Tetragonal BaVP2 from first principles

This crystal was built from BaTiN2 (P4/nmm; itself a constructed crystal) by replacing N by P, then replacing Ti by V.

Method
The geometry is from PBEsol (Quantum ESPRESSO, 45 Ry cutoff) under symmetry constraints. Values from the machine-learned potential PET-OMat-S and r2SCAN (VASP) follow a separate relaxation.

Computing times, on virtual CPUs of a shared Intel Xeon server
Method | k-points | One run
PBEsol (Quantum ESPRESSO) | 8×8×5 | 3.2 min on 8 CPUs
r2SCAN (VASP) | 8×8×5 | not given
PET-OMat-S | n/a | under 1 s on 1 CPU
PBEsol+DMFT (w2dynamics) | 8×8×4 | not given
One run is the wall time to compute the 8-atom cell from scratch, at fixed geometry with those k-points, plus any analysis of its bands, orbitals and charges, which differs between methods. DMFT's k-points and times are for primitive cells, which can have fewer atoms, and one run covers its bands and all the iterations of its loop.

A machine-learned potential finds that this structure, once disturbed, distorts and gains at least 50 meV per atom. The formation energy's elemental references include orthorhombic P. The density of states is a broadened average over interpolated bands, and can be 20% or more from the value at the Fermi level itself. The spins were started parallel, and another order may lie lower.

Structure
{"space_group": "P4/nmm (No. 129, origin choice 1)", "abc_angstrom": [4.563, 4.563, 8.78], "angles": [90, 90, 90], "sites": [["P", "2a", 0, 0, 0], ["P", "2c", 0, 0.5, 0.3268], ["V", "2c", 0, 0.5, 0.0772], ["Ba", "2c", 0.5, 0, 0.3082]]}

Stability
At 0 K, PET-OMat-S finds it unstable, with imaginary vibration at the zone centre (down to 185i cm⁻¹).

Properties
Property | Method and value
Formation energy (eV/atom) | PBEsol gives −0.804, PET-OMat-S gives −0.787
Spin moment per atom (μB) | PBEsol gives 0.10, r2SCAN gives 0.25
Volume per atom (Å³) | PBEsol gives 22.85, PET-OMat-S gives 24.09
Density of states at E_F (states/eV per atom) | PBEsol gives 0.78

It has no band gap in PBEsol, and the states at the Fermi level are mainly V d. The hybrid HSE06 in the program VASP has no result, as it failed a test of convergence. Dynamical mean-field theory (PBEsol+DMFT in w2dynamics; U = 4.9 eV and J = 0.64 eV on V d; a static U of 2 eV on P p) describes the paramagnet at 600 K. Such results depend on U and J, and some true Mott insulators stay metals. The paramagnet is a Fermi liquid. It has a mass enhancement of 1.4 and no large unscreened d moment.